Relaxed point defects in Cs2N2O5 (Ima2)

Each is one defect in a periodic cell, named by the atoms that it adds and removes. Nearby atoms may have rearranged, and its site needn't be the most stable one. Unless it was free, the lattice is the bulk crystal's, which may come from another functional.

One interstitial N atom (Cs16N17O40, charge -3), loosely relaxed in r2SCAN+rVV10:
73
Lattice="8.5627 3.2757 -2.9487 0 0 -11.7946 -8.5627 9.827 -2.9487" pbc="T T T"
Cs -6.419 9.46 -14.757
Cs 2.264 9.691 -14.833
O 3.714 5.511 -14.672
O 5.829 6.236 -14.737
Cs -1.984 9.653 -14.708
N 4.567 6.506 -14.317
O -0.021 5.413 -14.155
O 0.144 7.538 -14.171
O 0.12 11.919 -14.111
N 4.273 7.498 -13.666
O -4.339 11.078 -12.917
O 4.047 2.251 -12.758
N -4.256 10.106 -12.101
N 4.464 3.16 -11.99
Cs -2.132 6.265 -11.957
N 0.351 3.165 -11.851
Cs 2.018 6.587 -11.931
O 5.713 3.305 -11.828
N -8.408 9.707 -11.847
N -0.074 9.709 -11.836
O -5.312 9.559 -11.687
O -3.121 9.703 -11.739
O 3.661 3.923 -11.391
O 0.295 2.092 -11.177
O 0.205 4.22 -11.163
O -0.105 8.642 -11.159
O 0 10.768 -11.135
O 4.495 7.332 -9.826
O -3.948 7.433 -9.816
N 4.066 6.423 -9.067
Cs -1.952 3.13 -8.965
N 0.017 13.053 -8.963
Cs 6.624 3.114 -8.889
O 2.824 6.313 -8.852
Cs 1.98 3.277 -8.808
O -5.644 6.532 -8.771
N -0.392 6.458 -8.77
Cs -6.581 9.733 -8.832
Cs -1.945 9.765 -8.831
N -4.551 7.16 -8.749
Cs 2.098 9.59 -8.693
O 4.869 5.598 -8.54
O 0.055 11.994 -8.264
O 0.103 0.942 -8.199
O -0.136 5.376 -8.156
O -0.081 7.499 -8.122
O -4.086 7.576 -7.641
O -4.261 11.075 -7.094
O 4.238 2.005 -7.014
N 4.302 3.038 -6.28
N -4.315 10.168 -6.202
N 0.018 3.199 -5.998
O 5.43 3.497 -5.96
N -0.114 9.791 -5.962
O 3.24 3.597 -5.901
O -5.444 9.737 -5.842
Cs 2.191 6.707 -5.717
O -3.255 9.714 -5.712
Cs -2.084 6.495 -5.619
O -0.018 2.12 -5.324
O -0.009 4.246 -5.293
O -0.176 10.869 -5.299
O -0.103 8.745 -5.248
O -4.208 5.311 -4.108
Cs 6.511 3.359 -3.061
N 0.07 6.471 -3.054
Cs 1.952 3.237 -3.023
N -4.384 6.093 -2.958
O -5.669 6.619 -2.956
Cs -2.241 3.321 -2.909
O -3.441 7.127 -2.929
O -0.062 1.018 -2.392
O -4.229 5.277 -1.845

One interstitial N atom (Cs16N17O40, charge -2, atomic moments summing to 0.8 μB), loosely relaxed in r2SCAN+rVV10:
73
Lattice="8.5627 3.2757 -2.9487 0 0 -11.7946 -8.5627 9.827 -2.9487" pbc="T T T"
Cs 2.318 9.71 -14.844
Cs -6.636 9.807 -14.739
Cs -1.813 9.903 -14.734
O 5.703 5.984 -14.643
O 3.558 5.39 -14.422
N 4.472 6.38 -14.266
O -0.103 5.466 -14.187
O 0.109 7.586 -14.176
O 0.174 11.996 -14.136
N 4.226 7.483 -13.791
O -4.347 11.089 -12.938
O 3.973 2.275 -12.721
N -4.272 10.078 -12.174
N 4.452 3.157 -11.958
N 0.122 3.202 -11.882
O 5.711 3.274 -11.86
Cs -2.125 6.306 -11.894
Cs 1.991 6.598 -11.898
N -8.387 9.791 -11.865
N -0.123 9.778 -11.874
O -5.331 9.522 -11.778
O -3.138 9.639 -11.84
O 2.868 9.807 -11.728
O 3.7 3.919 -11.297
O 0.077 2.161 -11.16
O 0.137 4.285 -11.228
O -0.104 8.705 -11.209
O -0.059 10.83 -11.159
O -3.98 7.472 -9.758
O 4.479 7.354 -9.745
N -0.142 6.476 -8.968
Cs -2.035 3.093 -8.935
Cs 6.562 3.169 -8.916
N 4.06 6.5 -8.919
Cs -6.603 9.717 -8.86
Cs -2.04 9.813 -8.902
N 0.065 13.004 -8.935
Cs 1.924 3.35 -8.82
Cs 1.93 9.566 -8.818
O 2.819 6.417 -8.68
N -4.564 7.09 -8.71
O -0.297 5.402 -8.311
O 4.865 5.72 -8.333
O -0.261 7.531 -8.277
O 0.043 11.929 -8.265
O 0.095 1.016 -8.211
O -4.043 7.323 -7.58
O 4.173 1.945 -7.047
O -4.39 10.912 -7.012
N 4.28 2.944 -6.272
N -4.25 9.999 -6.136
N -0.07 3.167 -6.011
O 5.428 3.365 -5.961
N 0.076 9.782 -6.01
O 3.241 3.51 -5.842
Cs -1.814 6.497 -5.788
O -3.09 9.682 -5.76
O -5.266 9.426 -5.67
Cs 2.319 6.482 -5.503
O 0.101 4.238 -5.359
O -0.044 2.112 -5.306
O 0.196 8.713 -5.34
O -0.008 10.831 -5.303
O -4.187 5.56 -4.08
N -4.263 6.615 -3.385
Cs 6.437 3.161 -3.056
N 0.085 6.522 -3.067
O -5.394 7.084 -3.084
O -3.21 7.226 -3.051
Cs 1.882 3.174 -2.979
Cs -2.149 3.237 -2.748
O -0.096 0.95 -2.344
O -4.204 4.881 -1.543
